Relaxed point defects in CaCo2Si2 (Pnma)

Each is one defect in a periodic cell, named by the atoms that it adds and removes. Nearby atoms may have rearranged, and its site needn't be the most stable one. Unless it was free, the lattice is the bulk crystal's, which may come from another functional.

One Ca vacancy (Ca15Co32Si32, net moment 0.2 μB), relaxed in r2SCAN:
79
Lattice="-8.2106 -7.976 0 0 7.976 9.5779 -16.4212 15.952 19.1557" pbc="T T T"
Si -7.697 -4.988 1.549
Ca -5.969 -2.883 3.174
Co -9.253 -4.93 3.573
Si -8.848 -2.856 4.434
Co -2.925 0.948 4.453
Si -7.094 -0.919 5.274
Co -4.784 3.015 5.265
Co -8.114 1.015 5.719
Ca -10.33 -0.948 6.27
Si -4.395 5.024 6.275
Ca -14.286 -0.881 7.944
Si -8.736 0.986 8.008
Ca -6.134 2.741 7.975
Si -8.167 4.93 8.028
Co -11.179 0.99 8.321
Co -2.908 4.981 8.292
Si -11.212 3.114 9.041
Co -8.928 3.024 9.117
Co -1.084 6.992 9.095
Si -3.326 6.959 9.313
Si -4.759 4.921 9.731
Si -12.995 1.101 9.922
Co -7.01 4.89 9.974
Co -15.313 0.979 10.125
Co -5.114 6.963 10.728
Co -12.562 3.175 10.768
Si -7.518 6.894 11.058
Ca -10.007 5.046 11.157
Ca -2.018 9.041 11.179
Ca -14.218 4.887 12.772
Ca -5.873 9.017 12.835
Si -11.978 6.977 12.867
Si -11.675 2.975 12.957
Co -8.457 7.197 13.15
Co -8.461 10.749 13.118
Si -9.71 8.991 13.783
Co -11.234 4.987 13.945
Co -11.896 8.986 13.861
Si -17.061 4.851 13.997
Si -15.534 6.959 14.388
Co -13.275 6.969 14.76
Si -7.081 10.921 14.827
Co -13.344 10.962 14.767
Co -14.93 8.966 15.252
Co -15.13 5.036 15.589
Ca -18.277 6.865 15.939
Si -12.665 9.022 15.942
Ca -10.254 11.007 15.881
Si -12.718 12.878 15.865
Ca -22.692 7.039 17.624
Ca -14.445 10.957 17.597
Si -16.783 8.973 17.964
Co -12.116 13.04 18.106
Co -20.439 8.813 18.273
Si -10.92 14.911 18.617
Co -17.404 11.047 18.681
Co -8.692 14.854 18.703
Si -19.709 10.906 18.764
Co -15.896 13.046 19.495
Co -23.976 8.958 19.616
Si -13.708 13.017 19.633
Si -13.633 16.546 20.128
Co -12.415 14.733 20.212
Co -21.622 10.829 20.322
Si -16.003 11.035 20.52
Si -16.291 14.952 20.62
Ca -10.281 16.941 20.62
Ca -18.507 12.804 20.833
Si -20.492 10.893 22.372
Si -19.941 14.934 22.503
Co -17.489 14.892 22.68
Co -19.534 12.898 23.528
Si -16.992 16.919 23.586
Si -15.565 18.94 23.978
Co -21.225 14.905 24.425
Co -15.218 20.885 25.126
Si -20.735 16.901 25.465
Ca -18.361 18.869 25.538
Si -16.893 20.987 27.074

One Co vacancy (Ca16Co31Si32, net moment 1.4 μB), relaxed in r2SCAN:
79
Lattice="-8.2106 -7.976 0 0 7.976 9.5779 -16.4212 15.952 19.1557" pbc="T T T"
Ca -6.249 -2.977 3.337
Si -3.939 -1.009 3.326
Co -0.236 2.972 3.692
Si -9.429 -3.035 4.187
Co -3.438 0.977 4.305
Co -4.846 3.051 5.235
Si -7.065 -0.964 5.436
Co -7.99 1.031 5.928
Si -4.6 1.045 6.235
Si -4.365 5.021 6.248
Ca -10.267 -1.001 6.264
Ca -14.264 -0.885 7.965
Si -8.917 0.926 8.127
Ca -6.225 2.888 8.061
Si -8.427 5.032 8.084
Co -11.296 0.994 8.344
Co -3.117 4.968 8.281
Si -11.26 3.156 9.031
Co -8.972 3.008 9.107
Co -1.238 6.902 9.187
Si -3.427 6.981 9.42
Si -4.894 5.004 9.716
Co -15.411 0.992 10.017
Si -13.108 1.093 9.96
Co -7.111 5.007 9.955
Co -12.665 3.195 10.736
Co -5.213 6.983 10.864
Si -7.651 3.078 11.031
Ca -10.119 4.99 11.051
Si -7.621 6.962 11.15
Ca -1.964 9.106 11.085
Ca -14.478 5.011 12.843
Si -11.961 7.043 12.783
Ca -6.208 9.06 12.829
Si -11.915 2.987 12.878
Co -8.524 10.981 13.301
Co -8.491 6.968 13.363
Si -17.703 5.013 13.767
Co -11.624 5.023 13.788
Si -9.394 8.978 13.792
Co -11.601 9.009 13.862
Co -13.008 7.035 14.811
Si -15.221 6.954 14.921
Co -13.104 10.926 14.913
Si -7.043 10.991 14.931
Co -16.204 4.993 15.386
Co -16.18 8.942 15.443
Ca -18.449 6.974 15.864
Si -12.507 9 15.922
Ca -10.242 11.054 15.87
Si -12.767 12.927 15.935
Si -16.767 8.984 17.718
Ca -14.435 11.032 17.712
Ca -22.844 7.116 17.786
Co -20.252 8.767 17.934
Co -12.22 13.091 18.15
Si -10.897 14.857 18.609
Co -17.478 10.996 18.714
Co -8.706 14.954 18.749
Si -19.787 10.837 18.761
Co -15.969 12.972 19.528
Si -13.763 13.149 19.712
Si -21.347 9.033 19.794
Co -12.481 14.958 20.146
Co -21.624 11.081 20.47
Si -16.13 10.995 20.598
Ca -10.13 16.885 20.63
Si -16.514 14.728 20.695
Ca -18.745 12.78 20.755
Si -20.408 10.932 22.449
Ca -14.507 16.858 22.361
Co -16.752 14.988 22.904
Si -17.656 16.982 23.379
Co -19.924 12.93 23.489
Co -21.294 14.948 24.532
Si -15.3 18.92 24.578
Co -24.414 12.959 24.964
Ca -18.516 18.86 25.491
Si -17.082 20.964 27.139

One Si vacancy (Ca16Co32Si31, net moment 3 μB), relaxed in r2SCAN:
79
Lattice="-8.2106 -7.976 0 0 7.976 9.5779 -16.4212 15.952 19.1557" pbc="T T T"
Si -7.601 -5.044 1.553
Ca -6.198 -2.975 3.272
Co -0.245 2.925 3.778
Si -9.383 -3.075 4.248
Co -3.507 0.997 4.267
Co -4.826 3.043 5.152
Si -7.02 -0.989 5.299
Co -7.904 0.997 5.84
Si -4.946 0.997 6.026
Ca -10.166 -0.987 6.259
Si -4.405 4.978 6.266
Ca -6.086 3.078 7.981
Ca -14.38 -0.996 8.136
Si -8.429 0.997 8.118
Si -8.57 4.977 8.109
Co -3.547 5.088 8.392
Co -12.099 0.997 8.533
Si -10.904 2.804 8.985
Si -2.694 7.166 8.985
Co -8.716 2.972 9.155
Co -7.296 4.959 10.048
Co -15.823 0.997 10.067
Si -13.586 0.997 10.147
Si -5.014 4.996 10.068
Co -12.444 2.945 10.546
Co -4.234 7.025 10.546
Ca -10.19 4.887 11.081
Si -7.912 6.957 11.053
Ca -1.843 8.973 11.095
Si -11.925 2.988 12.776
Ca -14.409 4.969 12.85
Ca -6.283 8.973 12.782
Si -12.086 6.982 12.877
Co -8.529 6.94 13.284
Co -8.529 11.006 13.284
Co -11.58 4.996 13.839
Si -17.594 5.069 13.826
Si -9.412 8.973 13.777
Co -11.623 8.973 13.875
Co -13.032 6.97 14.913
Co -13.032 10.976 14.913
Si -7.02 10.959 14.876
Si -15.242 7.061 15.022
Co -16.109 5.009 15.452
Co -16.321 8.973 15.498
Ca -10.166 10.957 15.837
Si -12.616 12.968 15.844
Si -12.634 8.973 15.9
Ca -18.572 6.995 15.999
Ca -22.507 6.892 17.559
Si -16.923 8.973 17.723
Ca -14.38 10.966 17.714
Si -16.781 12.969 17.687
Co -11.758 12.858 17.97
Co -17.394 11.036 18.754
Co -9.183 14.886 18.754
Si -19.732 10.999 18.888
Si -11.521 14.922 18.888
Co -21.079 8.973 19.09
Co -23.462 8.973 19.574
Si -13.225 12.95 19.646
Co -15.507 12.987 19.626
Co -21.55 10.85 20.414
Co -13.339 15.072 20.414
Si -16.123 10.989 20.631
Ca -18.401 13.059 20.659
Si -15.811 15.014 20.708
Ca -10.401 16.949 20.664
Si -20.135 14.958 22.354
Si -20.296 10.964 22.455
Ca -14.393 16.949 22.501
Co -16.666 15.021 22.934
Co -19.79 12.95 23.417
Si -17.747 16.949 23.427
Co -21.248 14.903 24.308
Si -15.242 18.861 24.599
Co -24.32 12.937 25.03
Ca -18.572 18.927 25.577
Co -16.927 22.95 28.31
